Relaxed point defects in Li2Pr2Ge3 (Cmcm)

Each is one defect in a periodic cell, named by the atoms that it adds and removes. Nearby atoms may have rearranged, and its site needn't be the most stable one. Unless it was free, the lattice is the bulk crystal's, which may come from another functional.

One interstitial H atom (Ge12HLi8Pr8), relaxed in r2SCAN with the lattice free:
29
Lattice="0 0 -14.1469 -4.4496 -0.0002 -21.2203 -11.1236 9.4143 -42.4407" pbc="T T T"
Pr -13.448 8.429 -65.417
Li -11.127 6.032 -59.592
H -11.126 7.545 -58.344
Pr -13.253 8.427 -58.344
Li -11.127 6.032 -57.095
Ge -11.126 8.342 -55.966
Ge -11.126 8.33 -53.46
Li -11.123 5.885 -52.596
Li -11.123 5.885 -49.944
Ge -11.126 8.33 -49.081
Pr -8.9 6.483 -47.731
Ge -11.126 8.342 -46.574
Ge -8.884 5.287 -44.197
Ge -6.676 4.209 -40.654
Pr -8.9 6.483 -40.662
Pr -6.67 3.063 -37.123
Ge -8.916 5.283 -37.123
Ge -6.676 4.209 -33.593
Ge -4.446 1.203 -31.307
Pr -6.681 3.039 -30.05
Ge -4.446 1.203 -28.792
Li -4.454 3.626 -27.837
Li -4.448 3.627 -25.187
Ge -4.453 1.195 -24.259
Ge -4.453 1.195 -21.693
Li -4.448 3.627 -20.765
Pr -2.226 1.055 -19.44
Li -4.454 3.626 -18.115
Pr -2.226 1.055 -12.365
